Relaxed point defects in Li2B2Se5 (Cmcm)

Each is one defect in a periodic cell, named by the atoms that it adds and removes. Nearby atoms may have rearranged, and its site needn't be the most stable one. Unless it was free, the lattice is the bulk crystal's, which may come from another functional.

One interstitial Se atom (B12Li12Se31, charge +2), loosely relaxed in r2SCAN+rVV10:
55
Lattice="0 -6.6968 7.1728 -8.4787 -3.3484 -7.1728 8.4787 -3.3484 -7.1728" pbc="T T T"
B -1.416 -9.191 -9.051
B 1.538 -9.173 -8.966
Se 0.051 -7.925 -9.042
Se 5.226 -5.237 -9.034
Se 1.175 -4.439 -8.989
Se -1.195 -4.434 -8.935
Se -5.095 -5.222 -8.772
Li -3.241 -6.489 -7.379
Li 3.977 -6.705 -7.203
Li -4.516 -3.376 -6.995
Se -1.139 -8.941 -5.483
Se 3.517 -4.763 -5.477
B -1.467 -10.835 -5.386
Se 1.224 -9.048 -5.399
Se 5.192 -8.269 -5.416
Se 7.269 -5.739 -5.403
Se -7.326 -5.648 -5.353
Se 0.209 -5.436 -5.41
B -1.296 -4.208 -5.352
B 1.671 -4.168 -5.449
Se -0.081 -12.176 -5.314
B 1.451 -10.964 -5.323
Se -3.123 -4.878 -5.328
Se -5.113 -7.895 -4.831
Li 3.915 -6.715 -3.718
Li 4.651 -10.104 -3.634
Li -4.567 -3.411 -3.57
Li 4.333 -3.307 -3.513
Li -3.281 -6.418 -3.208
Li -4.969 -9.866 -3.06
B 1.478 -9.243 -1.964
Se 5.219 -5.177 -1.963
Se 3.292 -8.554 -1.925
Se -0.016 -7.98 -1.947
Se 7.341 -7.752 -1.822
Se -5.106 -5.199 -1.758
Se -1.103 -4.421 -1.783
Se 1.269 -4.427 -1.766
B -1.417 -2.507 -1.803
B -1.503 -9.224 -1.717
Se -7.251 -7.731 -1.723
Se 0.067 -1.255 -1.705
Se -3.3 -8.518 -1.641
B 1.542 -2.512 -1.647
Li 4.625 -10.024 -0.222
Li 1.834 -7.159 -0.174
Li -4.013 -6.739 0.101
Se 4.199 -6.077 0.672
Se 5.132 -8.101 1.747
B -1.456 -4.301 1.725
Se -1.059 -8.994 1.845
Se 1.314 -8.946 1.849
Se 0.084 -5.519 1.809
Se -5.206 -8.279 1.882
B 1.469 -4.184 1.928

One interstitial Se atom (B12Li12Se31, charge +4), loosely relaxed in r2SCAN+rVV10:
55
Lattice="0 -6.6968 7.1728 -8.4787 -3.3484 -7.1728 8.4787 -3.3484 -7.1728" pbc="T T T"
Se -5.092 -5.119 -9.179
Se 5.204 -5.1 -8.938
B 1.407 -8.939 -8.819
Se -1.216 -4.11 -8.78
Se 1.083 -4.103 -8.771
B -1.557 -9.059 -8.714
Se -0.118 -7.748 -8.689
Li -3.941 -6.566 -7.264
Li 4.009 -6.688 -7.157
Li 4.616 -3.354 -7.142
Se -7.983 -3.818 -6.795
B -1.455 -4.462 -5.456
Se -5.243 -8.029 -5.425
Se -3.333 -4.875 -5.426
Se 3.392 -4.936 -5.35
B 1.526 -4.48 -5.406
B -1.41 -11.057 -5.304
Se 5.064 -8.324 -5.339
Se 0.025 -5.707 -5.345
B 1.697 -10.953 -5.171
Se -1.083 -9.16 -5.169
Se 1.267 -9.073 -5.219
Se -7.595 -5.623 -5.001
Se 0.183 -12.224 -4.902
Se 7.026 -5.914 -4.798
Li -4.573 -9.946 -3.694
Li -3.968 -6.541 -3.556
Li 4.664 -3.417 -3.57
Li -4.451 -3.328 -3.552
Li 4.573 -10.003 -3.467
Li 3.907 -6.704 -3.505
Se 0.062 -1.124 -2.273
B 1.568 -2.384 -2.088
Se 1.202 -4.274 -1.956
B -1.461 -2.347 -1.958
Se -3.422 -8.41 -1.86
Se -0.061 -7.625 -1.865
Se -1.146 -4.251 -1.863
B -1.554 -8.865 -1.819
B 1.425 -8.864 -1.756
Se -7.34 -7.518 -1.779
Se -5.228 -5.026 -1.775
Se 3.305 -8.453 -1.705
Se 5.075 -5.158 -1.641
Se 7.295 -7.632 -1.481
Li -4.805 -10.039 -0.076
Li -3.994 -6.634 -0.074
Li 3.855 -6.652 0.085
Se 1.191 -9.251 1.499
Se -1.114 -9.222 1.511
Se -0.025 -5.545 1.546
B 1.387 -4.25 1.704
Se 5.244 -8.257 1.803
Se -5.003 -8.246 1.851
B -1.581 -4.419 1.863

One interstitial Se atom (B12Li12Se31, charge -2), relaxed in r2SCAN+rVV10:
55
Lattice="0 -6.6968 7.1728 -8.4787 -3.3484 -7.1728 8.4787 -3.3484 -7.1728" pbc="T T T"
Se 0.03 -7.925 -9.166
B 1.459 -9.179 -9.088
B -1.564 -9.197 -9
Se -5.227 -5.159 -8.89
Se 5.092 -5.25 -8.927
Se 1.289 -4.395 -8.907
Se -1.085 -4.445 -8.833
Li -3.782 -7.07 -7.487
Se -2.213 -9.376 -7.091
Li 3.983 -6.769 -7.074
Li 4.656 -3.309 -6.976
Se -0.096 -11.947 -5.608
B -1.603 -10.587 -5.521
Se -5.121 -8.176 -5.505
Se -7.276 -5.664 -5.49
B 1.423 -10.813 -5.36
Se 7.312 -5.688 -5.441
Se -0.076 -5.498 -5.417
Se -3.395 -4.857 -5.425
Se 3.234 -4.856 -5.406
B -1.557 -4.239 -5.399
B 1.4 -4.243 -5.428
Se 5.235 -8.264 -5.219
Se 1.17 -8.906 -4.986
Se -1.135 -8.923 -4.295
Li -4.683 -9.979 -3.571
Li 3.72 -6.848 -3.636
Li -3.919 -6.746 -3.64
Li -4.648 -3.39 -3.587
Li 4.366 -3.2 -3.598
Li 4.493 -10.07 -3.524
Se 7.292 -7.741 -2.617
Se 5.188 -5.144 -2.572
B -1.292 -9.221 -2.213
Se -7.329 -7.75 -2.095
Se -3.209 -8.577 -1.889
Se -1.202 -4.431 -1.805
Se 1.173 -4.376 -1.811
B -1.542 -2.529 -1.75
Se -5.145 -5.287 -1.738
B 1.425 -2.463 -1.723
Se -0.086 -1.242 -1.737
B 1.584 -9.174 -1.6
Se 3.435 -8.559 -1.617
Se 0.111 -7.935 -1.486
Li -4.528 -10.009 -0.029
Li -3.726 -6.722 0.018
Li 3.908 -6.883 0.237
Se -5.224 -8.153 1.724
Se 0.063 -5.503 1.681
B 1.512 -4.23 1.691
Se -1.253 -9.031 1.857
Se 1.118 -9.03 1.886
Se 5.145 -8.199 2.102
B -1.359 -4.239 2.373

One interstitial Se atom (B12Li12Se31, charge +1, atomic moments summing to 0.6 μB), loosely relaxed in r2SCAN+rVV10:
55
Lattice="0 -6.6968 7.1728 -8.4787 -3.3484 -7.1728 8.4787 -3.3484 -7.1728" pbc="T T T"
B -1.381 -9.198 -9.095
Se 0.072 -7.912 -9.022
Se 5.239 -5.17 -9.002
Se 1.257 -4.421 -8.972
B 1.571 -9.135 -8.916
Se -1.11 -4.426 -8.934
Se -5.074 -5.32 -8.823
Li -3.277 -6.638 -7.421
Li 3.927 -6.627 -7.205
Li -4.565 -3.426 -7.082
Se -1.123 -8.95 -5.461
Se 7.216 -5.709 -5.468
Se 3.436 -4.738 -5.457
B -1.455 -10.851 -5.382
Se 1.247 -9.036 -5.376
Se 5.092 -8.229 -5.445
Se 0.145 -5.456 -5.403
Se -3.206 -4.95 -5.38
B -1.385 -4.261 -5.377
B 1.588 -4.16 -5.444
Se -0.027 -12.167 -5.335
B 1.493 -10.952 -5.343
Se -7.384 -5.687 -5.293
Se -5.336 -8.101 -4.47
Li 3.846 -6.709 -3.718
Li 4.625 -10.071 -3.633
Li -4.521 -3.382 -3.579
Li 4.593 -3.297 -3.612
Li -4.482 -10.222 -3.315
Li -3.544 -6.539 -3.334
Se 5.269 -5.24 -2.097
B 1.543 -9.216 -1.903
Se 3.347 -8.509 -1.858
Se 0.043 -7.963 -1.887
Se 7.395 -7.751 -1.795
Se 1.214 -4.458 -1.753
Se -1.155 -4.415 -1.802
B -1.416 -2.493 -1.8
B -1.435 -9.22 -1.707
Se -3.259 -8.589 -1.67
Se -7.202 -7.698 -1.672
Se -5.074 -5.154 -1.734
B 1.551 -2.553 -1.695
Se 0.095 -1.27 -1.744
Li 4.692 -9.937 -0.1
Li 2.042 -6.995 -0.145
Li -3.951 -6.751 0.051
Se 4.063 -5.48 0.597
B -1.555 -4.266 1.735
Se -1.159 -9.04 1.802
Se 1.209 -8.948 1.83
Se -5.162 -8.283 1.835
Se 5.167 -8.095 1.781
Se -0.065 -5.521 1.901
B 1.338 -4.219 2.131

One interstitial Se atom (B12Li12Se31, charge -1, atomic moments summing to 0.7 μB), loosely relaxed in r2SCAN+rVV10:
55
Lattice="0 -6.6968 7.1728 -8.4787 -3.3484 -7.1728 8.4787 -3.3484 -7.1728" pbc="T T T"
Se 0.152 -7.915 -9.195
B 1.556 -9.2 -9.092
B -1.444 -9.166 -9.029
Se -5.226 -5.206 -8.89
Se 5.083 -5.239 -8.915
Se -1.068 -4.493 -8.881
Se 1.301 -4.395 -8.898
Li -3.779 -6.816 -7.264
Se -2.162 -9.098 -7.121
Li 4.033 -6.805 -7.049
Li 4.621 -3.312 -7.027
Se -0.205 -11.883 -5.796
B -1.689 -10.514 -5.596
Se -5.143 -8.129 -5.497
Se -7.357 -5.662 -5.468
B 1.354 -10.824 -5.433
Se 7.237 -5.754 -5.382
Se -0.037 -5.502 -5.391
Se 3.278 -4.865 -5.382
Se -3.36 -4.836 -5.407
B -1.512 -4.24 -5.382
B 1.44 -4.246 -5.392
Se 5.225 -8.361 -5.166
Se 1.144 -8.929 -4.989
Se -1.155 -8.913 -4.321
Li 3.681 -6.915 -3.675
Li -4.739 -9.98 -3.594
Li -3.86 -6.748 -3.628
Li -4.646 -3.395 -3.567
Li 4.436 -3.158 -3.593
Li 4.384 -10.118 -3.501
Se 5.317 -5.233 -2.702
Se 7.376 -7.742 -2.517
B -1.334 -9.266 -2.193
Se -7.234 -7.77 -2.087
Se -3.242 -8.639 -1.893
Se -1.23 -4.43 -1.763
Se 1.14 -4.398 -1.783
B -1.552 -2.522 -1.76
Se -5.057 -5.302 -1.735
B 1.414 -2.492 -1.73
Se -0.083 -1.25 -1.746
B 1.552 -9.168 -1.591
Se 3.39 -8.514 -1.612
Se 0.052 -7.958 -1.492
Li -4.556 -10.032 -0.033
Li -3.723 -6.79 0.029
Li 3.893 -6.779 0.19
Se -5.309 -8.199 1.706
Se 0.061 -5.534 1.73
B 1.478 -4.226 1.723
Se -1.21 -9.037 1.858
Se 1.159 -9.032 1.895
Se 5.08 -8.147 1.993
B -1.387 -4.318 2.426

One interstitial Se atom (B12Li12Se31, charge -3, atomic moments summing to 0.6 μB), relaxed in r2SCAN+rVV10:
55
Lattice="0 -6.6968 7.1728 -8.4787 -3.3484 -7.1728 8.4787 -3.3484 -7.1728" pbc="T T T"
Se 0.019 -7.913 -9.286
B 1.449 -9.161 -9.137
B -1.587 -9.177 -9.016
Se 1.201 -4.358 -8.999
Se 5.091 -5.274 -8.856
Se -5.212 -5.211 -8.914
Se -1.166 -4.428 -8.878
Li -3.801 -7.103 -7.497
Se -2.107 -9.151 -7.061
Li -4.582 -3.377 -7.138
Li 3.838 -6.881 -7.007
Li 4.654 -3.311 -7.021
Se 0.008 -11.688 -5.571
B -1.555 -10.395 -5.474
Se -5.104 -8.232 -5.493
Se -7.252 -5.721 -5.504
Se -0.072 -5.502 -5.468
B 1.393 -4.237 -5.451
B 1.59 -10.593 -5.37
Se 7.335 -5.735 -5.438
Se -3.385 -4.906 -5.405
Se 3.231 -4.826 -5.439
B -1.559 -4.255 -5.409
Se 1.548 -8.679 -5.193
Se 5.254 -8.301 -5.193
Se -1.308 -8.77 -4.221
Li 3.568 -6.99 -3.737
Li -4.538 -10.023 -3.593
Li -3.776 -6.881 -3.643
Li -4.615 -3.419 -3.567
Li 4.482 -3.196 -3.644
Li 4.359 -10.074 -3.522
Se 7.279 -7.743 -2.562
Se 5.133 -5.234 -2.627
B -1.435 -9.188 -2.216
Se -7.339 -7.737 -2.074
Se -5.148 -5.295 -1.79
Se -1.213 -4.453 -1.776
Se 1.163 -4.415 -1.824
Se -3.342 -8.609 -1.712
B -1.545 -2.547 -1.711
B 1.434 -2.506 -1.741
Se -0.072 -1.273 -1.721
B 1.484 -9.147 -1.599
Se 3.35 -8.561 -1.587
Se 0.009 -7.927 -1.438
Li -3.823 -6.78 0.118
Li 4.055 -6.851 0.178
Se 0.074 -5.546 1.739
B 1.532 -4.285 1.718
Se -5.179 -8.257 1.804
Se -1.275 -9.046 1.887
Se 1.095 -9.033 1.904
Se 5.25 -8.222 1.991
B -1.35 -4.276 2.405

Li in place of one B atom (B11Li13Se30, charge -2), relaxed in r2SCAN+rVV10:
54
Lattice="0 -6.6968 7.1728 -8.4787 -3.3484 -7.1728 8.4787 -3.3484 -7.1728" pbc="T T T"
Se 1.191 -4.333 -9.178
Se -1.173 -4.318 -9.125
B -1.54 -9.134 -9.003
Se -0.113 -7.852 -9.044
Se -5.138 -5.144 -8.967
Se 5.17 -5.173 -8.799
B 1.334 -9.034 -8.224
Li -3.883 -6.787 -7.22
Li 3.88 -6.706 -7.081
Li -4.235 -3.414 -7.083
Li 1.703 -11.335 -6.221
Se 1.281 -8.84 -6.135
Se -1.042 -9.12 -5.616
B -1.379 -11.065 -5.489
Se -0.22 -12.535 -5.414
Se -5.248 -8.218 -5.41
Se -0.002 -5.424 -5.396
Se 3.3 -4.766 -5.407
B -1.542 -4.241 -5.358
B 1.452 -4.135 -5.42
Se 5.083 -8.193 -5.285
Se -7.391 -5.683 -5.343
Se 7.2 -5.721 -5.337
Se -3.266 -5.154 -5.322
Li 4.637 -3.235 -3.679
Li 4.593 -10.149 -3.582
Li -4.612 -9.979 -3.591
Li 3.816 -6.654 -3.628
Li -4.476 -3.43 -3.574
Li -4.182 -6.712 -3.504
B -1.471 -9.111 -1.962
B 1.495 -9.132 -1.899
Se -3.307 -8.494 -1.892
Se 0.022 -7.866 -1.938
Se 5.073 -5.17 -1.917
Se 3.337 -8.531 -1.818
Se 7.249 -7.711 -1.776
Se 1.22 -4.326 -1.8
B 1.498 -2.415 -1.777
Se -7.33 -7.617 -1.719
Se -1.153 -4.348 -1.75
B -1.474 -2.44 -1.697
Se 0.004 -1.178 -1.741
Se -5.221 -5.201 -1.576
Li 3.919 -6.649 -0.054
Li 4.69 -9.905 0.096
Li -3.842 -6.746 0.087
Se 1.088 -8.948 1.732
Se -1.362 -8.996 1.769
Se -4.546 -8.405 1.824
Se 5.121 -7.981 1.804
B 1.394 -4.236 1.823
Se -0.063 -5.516 1.868
B -1.552 -4.269 1.891

Li in place of one B atom (B11Li13Se30, charge -4), loosely relaxed in r2SCAN+rVV10:
54
Lattice="0 -6.6968 7.1728 -8.4787 -3.3484 -7.1728 8.4787 -3.3484 -7.1728" pbc="T T T"
Se -0.237 -5.87 -12.453
Se 1.216 -4.26 -9.057
Se -1.148 -4.373 -8.99
B -1.648 -9.432 -8.93
Se -0.044 -8.271 -8.876
Se -5.148 -5.191 -8.928
B 1.604 -9.341 -8.813
Se 5.197 -5.047 -8.809
Li -3.894 -6.733 -7.13
Li 3.8 -6.479 -7.143
Li -4.271 -3.336 -7.028
Li 1.662 -11.178 -5.946
Se 5.09 -8.129 -5.606
Se -5.243 -8.285 -5.459
Se 7.233 -5.73 -5.358
Se -0.033 -5.406 -5.419
B -1.571 -4.213 -5.378
B 1.451 -4.143 -5.39
B -1.431 -11.122 -5.298
Se -7.353 -5.726 -5.308
Se -3.307 -5.097 -5.279
Se 3.289 -4.773 -5.318
Se -1.082 -9.185 -5.209
Se 1.245 -8.932 -4.749
Li 4.628 -3.207 -3.717
Li -4.687 -10.027 -3.578
Li 4.762 -9.896 -3.641
Li 4.186 -6.646 -3.622
Li -4.462 -3.266 -3.6
Li -4.499 -6.852 -3.309
B 1.347 -9.067 -2.64
Se 3.232 -8.466 -2.163
B -1.489 -9.154 -1.901
Se -3.367 -8.65 -1.877
Se 5.203 -4.932 -1.864
Se 6.698 -7.973 -1.779
Se -0.085 -7.85 -1.844
Se -5.233 -4.887 -1.768
Se -1.213 -4.288 -1.783
Se 1.159 -4.326 -1.817
B 1.484 -2.428 -1.766
B -1.468 -2.367 -1.699
Se 0.036 -1.138 -1.72
Se -6.668 -7.878 -1.454
Li 5.027 -9.477 -0.403
Li 4.228 -6.765 -0.388
Li -4.349 -6.901 -0.25
B -1.544 -4.274 1.713
Se -1.365 -8.967 1.788
Se 1.097 -8.952 1.774
Se 5.062 -8.014 1.769
Se -0.066 -5.535 1.754
B 1.414 -4.282 1.773
Se -4.462 -8.263 1.856

Li in place of one B atom (B11Li13Se30, charge -1, atomic moments summing to 0.6 μB), loosely relaxed in r2SCAN+rVV10:
54
Lattice="0 -6.6968 7.1728 -8.4787 -3.3484 -7.1728 8.4787 -3.3484 -7.1728" pbc="T T T"
Se 1.206 -4.363 -9.289
Se -1.162 -4.345 -9.19
B -1.613 -9.058 -9.06
Se -0.125 -7.854 -9.036
Se -5.129 -5.1 -8.992
Se 5.199 -5.262 -8.797
B 1.281 -9.057 -8.174
Li -3.905 -6.739 -7.231
Li 3.882 -6.769 -7.111
Li -4.371 -3.387 -7.028
Se 1.229 -8.778 -6.105
Se -0.082 -12.386 -5.933
B -1.379 -11.017 -5.659
Se -1.09 -9.08 -5.651
Se 3.267 -4.788 -5.476
B 1.422 -4.157 -5.47
Se -5.195 -8.242 -5.402
Se 7.284 -5.675 -5.361
Se -0.04 -5.43 -5.426
B -1.568 -4.238 -5.362
Se 5.14 -8.181 -5.3
Se -7.306 -5.675 -5.291
Se -3.305 -5.123 -5.309
Li 1.629 -10.958 -4.827
Li 3.79 -6.65 -3.69
Li 4.502 -3.257 -3.695
Li 4.779 -10.197 -3.579
Li -4.52 -9.998 -3.613
Li -4.429 -3.452 -3.556
Li -4.119 -6.741 -3.489
B -1.445 -9.13 -1.975
B 1.529 -9.146 -1.974
Se 0.054 -7.889 -1.983
Se 5.007 -5.121 -1.965
Se 3.372 -8.568 -1.89
Se 7.131 -7.645 -1.922
Se -3.273 -8.512 -1.846
Se 1.278 -4.337 -1.796
B 1.525 -2.42 -1.819
Se 0.012 -1.211 -1.821
Se -1.092 -4.403 -1.737
B -1.437 -2.501 -1.713
Se -5.279 -5.303 -1.551
Se -7.523 -7.693 -1.461
Li 3.909 -6.671 -0.088
Li 4.645 -9.989 0.021
Li -3.902 -6.781 0.142
Se 1.076 -8.963 1.669
Se -1.35 -9.002 1.764
Se 5.189 -8.099 1.757
B 1.453 -4.238 1.826
Se -4.632 -8.382 1.894
Se -0.027 -5.487 1.85
B -1.506 -4.224 1.859

Li in place of one B atom (B11Li13Se30, charge -3, atomic moments summing to 0.6 μB), relaxed in r2SCAN+rVV10:
54
Lattice="0 -6.6968 7.1728 -8.4787 -3.3484 -7.1728 8.4787 -3.3484 -7.1728" pbc="T T T"
Se -0.278 -5.84 -12.36
Se -5.124 -5.198 -8.958
Se -1.213 -4.344 -8.975
Se 1.159 -4.266 -9.006
B -1.579 -9.364 -8.937
Se -0.051 -8.121 -8.874
Se 5.207 -5.135 -8.861
B 1.511 -9.298 -8.807
Li -3.843 -6.759 -7.21
Li 3.833 -6.593 -7.199
Li -4.337 -3.356 -7.08
Li 1.621 -11.165 -5.857
Se 5.094 -8.16 -5.523
Se 0.072 -5.409 -5.458
Se 3.372 -4.721 -5.455
B 1.52 -4.11 -5.469
Se -5.241 -8.209 -5.442
Se 7.203 -5.716 -5.364
Se -3.216 -5.085 -5.359
B -1.467 -4.221 -5.414
B -1.444 -11.074 -5.296
Se -7.385 -5.68 -5.317
Se -1.067 -9.136 -5.221
Se 1.245 -8.909 -4.692
Li 3.932 -6.631 -3.701
Li 4.768 -3.204 -3.73
Li -4.674 -10.007 -3.6
Li 4.648 -10.016 -3.641
Li -4.468 -3.329 -3.623
Li -4.023 -6.73 -3.529
B 1.336 -9.074 -2.577
Se 3.237 -8.485 -2.077
B -1.544 -9.123 -1.862
Se -3.416 -8.574 -1.878
Se 5.156 -5.091 -1.903
Se 1.188 -4.358 -1.852
Se -0.112 -7.84 -1.822
Se -5.205 -5.076 -1.783
Se -1.185 -4.347 -1.821
B 1.514 -2.458 -1.799
Se 0.046 -1.19 -1.758
Se 7.007 -7.91 -1.748
B -1.45 -2.428 -1.743
Se -7.043 -7.846 -1.412
Li 3.874 -6.669 -0.231
Li 4.653 -9.751 -0.144
Li -4.012 -6.788 -0.072
Se 1.138 -8.925 1.746
Se 5.05 -7.958 1.726
Se -1.287 -8.98 1.779
Se -4.543 -8.32 1.821
Se -0.054 -5.51 1.791
B -1.542 -4.262 1.752
B 1.405 -4.229 1.793

Li in place of one Se atom (B12Li13Se29, charge +1), loosely relaxed in r2SCAN+rVV10:
54
Lattice="0 -6.6968 7.1728 -8.4787 -3.3484 -7.1728 8.4787 -3.3484 -7.1728" pbc="T T T"
Se -0.065 -6.038 -12.584
B 1.441 -9.064 -9.074
Se -0.045 -7.831 -8.993
Se -5.201 -5.14 -8.952
Se 5.109 -5.093 -8.961
Se -1.217 -4.337 -8.993
Se 1.146 -4.312 -9
B -1.531 -9.091 -8.932
Li -4.01 -6.638 -7.133
Li 4.034 -6.544 -7.113
Li 1.929 -9.407 -6.763
Se 3.082 -11.302 -5.355
B -1.324 -11.23 -5.405
Se 5.128 -8.233 -5.35
Se -0.069 -5.519 -5.363
B -1.544 -4.248 -5.362
B 1.406 -4.248 -5.363
Se -5.159 -8.268 -5.341
Se -7.304 -5.787 -5.312
Se 7.285 -5.797 -5.293
Se -3.419 -4.797 -5.34
Se 3.271 -4.824 -5.341
B 1.146 -11.223 -5.21
Se -0.104 -9.65 -5.202
Li -3.937 -6.683 -3.594
Li 4.544 -3.254 -3.618
Li -4.579 -3.219 -3.587
Li -4.566 -10.026 -3.549
Li 4.492 -9.944 -3.506
Li 3.883 -6.624 -3.544
B -1.538 -9.129 -1.777
B 1.42 -9.094 -1.776
Se -3.382 -8.493 -1.752
Se 3.258 -8.461 -1.765
Se -0.073 -7.857 -1.767
Se 5.122 -5.098 -1.778
Se -1.235 -4.312 -1.776
Se 1.139 -4.312 -1.758
B -1.531 -2.4 -1.792
B 1.43 -2.406 -1.788
Se -0.05 -1.151 -1.801
Se -7.338 -7.621 -1.711
Se -5.188 -5.112 -1.721
Se 7.254 -7.652 -1.64
Li -3.497 -6.564 -0.113
Li 3.895 -6.623 -0.019
Li -4.671 -9.966 0.053
Li 4.496 -9.958 0.063
Se -1.255 -9.04 1.801
Se 1.108 -9.039 1.793
Se 5.245 -8.053 1.764
B 1.469 -4.343 1.839
Se -0.009 -5.604 1.857
B -1.479 -4.34 1.851

Li in place of one Se atom (B12Li13Se29, charge -1), loosely relaxed in r2SCAN+rVV10:
54
Lattice="0 -6.6968 7.1728 -8.4787 -3.3484 -7.1728 8.4787 -3.3484 -7.1728" pbc="T T T"
Li 0.125 -6.559 -11.546
B -1.566 -9.105 -9.109
B 1.431 -9.021 -9.09
Se -0.1 -7.805 -9.078
Se -5.07 -5.139 -9.064
Se 5.205 -5.151 -9.031
Se 0.958 -4.258 -8.981
Se -1.398 -4.184 -8.795
Li -3.978 -6.735 -7.178
Li 3.979 -6.715 -7.176
Li 4.71 -3.376 -7.234
Se 1.794 -8.789 -5.484
Se -7.263 -5.879 -5.513
Se 7.321 -5.89 -5.519
Se -5.09 -8.341 -5.36
Se 5.163 -8.315 -5.404
Se -0.006 -5.497 -5.433
Se -3.369 -4.767 -5.407
Se 3.353 -4.788 -5.441
B -1.487 -4.227 -5.399
B 1.475 -4.229 -5.432
Se -1.987 -12.201 -5.322
Se 2.209 -12.096 -5.289
B -0.811 -10.545 -5.297
B 0.928 -10.507 -5.336
Se -1.748 -8.861 -5.264
Li 3.481 -9.991 -3.946
Li -3.483 -9.951 -3.682
Li 3.71 -6.85 -3.722
Li 4.662 -3.293 -3.663
Li -3.886 -6.723 -3.635
Li -4.548 -3.219 -3.644
Se -5.218 -5.061 -1.962
Se 7.286 -7.649 -1.862
Se 5.055 -5.232 -1.931
Se 1.267 -4.31 -1.875
B -1.427 -2.421 -1.851
B 1.555 -2.399 -1.888
Se -7.303 -7.581 -1.844
Se -1.106 -4.326 -1.847
Se 0.058 -1.152 -1.824
B 1.356 -9.061 -1.724
Se 3.24 -8.602 -1.731
Se -0.094 -7.767 -1.712
B -1.631 -8.952 -1.584
Se -3.462 -8.305 -1.519
Li -4.779 -10.015 -0.019
Li -4.806 -6.556 0.223
Li 5.087 -6.634 0.342
Se -1.189 -9.023 1.832
Se 1.177 -9.022 1.766
Se 0.042 -5.689 1.809
B -1.45 -4.454 1.756
B 1.53 -4.446 1.777

Li in place of one Se atom (B12Li13Se29, charge -2, atomic moments summing to 0.6 μB), loosely relaxed in r2SCAN+rVV10:
54
Lattice="0 -6.6968 7.1728 -8.4787 -3.3484 -7.1728 8.4787 -3.3484 -7.1728" pbc="T T T"
Li 0.118 -5.684 -10.898
B -1.549 -9.095 -9.118
B 1.442 -9.093 -9.072
Se -5.106 -5.112 -9.124
Se -0.051 -7.847 -9.032
Se 5.164 -5.226 -9.001
Se -1.476 -4.394 -8.93
Se 1.487 -4.424 -8.899
Li 3.906 -6.716 -7.154
Li -3.934 -6.64 -7.232
Se -1.877 -9.035 -5.57
Se -7.333 -5.781 -5.473
Se 7.259 -5.848 -5.48
Se -1.835 -12.392 -5.377
Se 2.233 -12.077 -5.373
B -0.838 -10.654 -5.448
B 0.906 -10.522 -5.407
Se 1.711 -8.773 -5.389
Se 5.133 -8.299 -5.398
Se -5.143 -8.242 -5.398
Se -0.041 -5.494 -5.418
Se 3.329 -4.781 -5.4
Se -3.395 -4.74 -5.396
B -1.51 -4.211 -5.41
B 1.453 -4.234 -5.412
Li 3.119 -10.113 -3.686
Li 3.813 -6.809 -3.663
Li 4.736 -3.224 -3.733
Li -3.24 -10.037 -3.643
Li -3.873 -6.736 -3.647
Li -4.653 -3.258 -3.599
Se 5.105 -5.11 -2.003
Se 7.244 -7.651 -1.929
Se -7.348 -7.644 -1.858
Se -5.192 -5.177 -1.89
Se 1.252 -4.297 -1.878
B 1.526 -2.385 -1.914
Se 0.007 -1.168 -1.851
Se 0.031 -8.002 -1.769
Se -1.117 -4.361 -1.844
B -1.458 -2.458 -1.847
B -1.542 -9.168 -1.682
B 1.577 -9.196 -1.636
Se -3.298 -8.282 -1.596
Se 3.369 -8.389 -1.532
Li 4.795 -10.062 -0.053
Li -4.659 -9.989 -0.133
Li 4.538 -6.512 0.166
Li -4.852 -6.61 0.406
Se 0.025 -5.624 1.694
B -1.492 -4.411 1.702
B 1.479 -4.337 1.714
Se -1.201 -9.011 1.772
Se 1.161 -9.023 1.767

B in place of one Li atom (B13Li11Se30, charge +2), loosely relaxed in r2SCAN+rVV10:
54
Lattice="0 -6.6968 7.1728 -8.4787 -3.3484 -7.1728 8.4787 -3.3484 -7.1728" pbc="T T T"
Se 1.251 -4.425 -9.062
B 1.459 -9.186 -8.992
B -1.501 -9.122 -8.982
Se 5.086 -5.179 -9.036
Se -1.109 -4.574 -8.987
Se 0.01 -7.899 -8.906
Se -5.207 -4.796 -8.53
Li -3.846 -6.744 -7.243
Li 3.871 -6.712 -7.191
B -4.423 -3.358 -7.159
B 1.407 -11.254 -5.769
Se -3.327 -4.582 -5.82
Se -0.119 -12.411 -5.594
B -1.44 -4.029 -5.556
Se 1.291 -9.338 -5.506
B -1.511 -11.062 -5.42
Se 5.144 -8.262 -5.364
Se -5.127 -8.155 -5.376
Se -0.064 -5.386 -5.42
Se 3.272 -4.93 -5.409
Se -1.071 -9.195 -5.325
Se -7.35 -5.658 -5.289
Se 7.24 -5.742 -5.337
B 1.475 -4.191 -5.342
Li 5.053 -3.703 -3.966
Li -4.681 -10.094 -3.631
Li -4.204 -6.661 -3.625
Li 3.795 -6.703 -3.611
Li -4.699 -3.302 -3.547
Li 5.01 -9.725 -3.248
B 1.443 -9.201 -1.852
Se -7.346 -7.738 -1.889
Se -1.058 -4.23 -1.862
Se 3.24 -8.462 -1.797
Se -0.111 -8.027 -1.773
Se 7.244 -7.687 -1.846
Se -5.148 -5.242 -1.807
Se 5.125 -5.155 -1.84
B -1.516 -2.363 -1.772
Se 1.303 -4.048 -1.68
B -1.468 -9.402 -1.626
Se -0.142 -0.998 -1.58
B 1.396 -2.136 -1.397
Se -3.351 -8.839 -1.344
Li 4.411 -10.046 -0.024
Li -3.859 -6.661 0.036
Li 3.865 -6.692 0.003
Se -5.198 -8.604 1.374
Se 0.044 -5.514 1.733
Se -1.099 -8.86 1.812
Se 5.091 -8.237 1.84
B -1.481 -4.307 1.793
B 1.481 -4.21 1.813
Se 1.26 -8.965 1.877
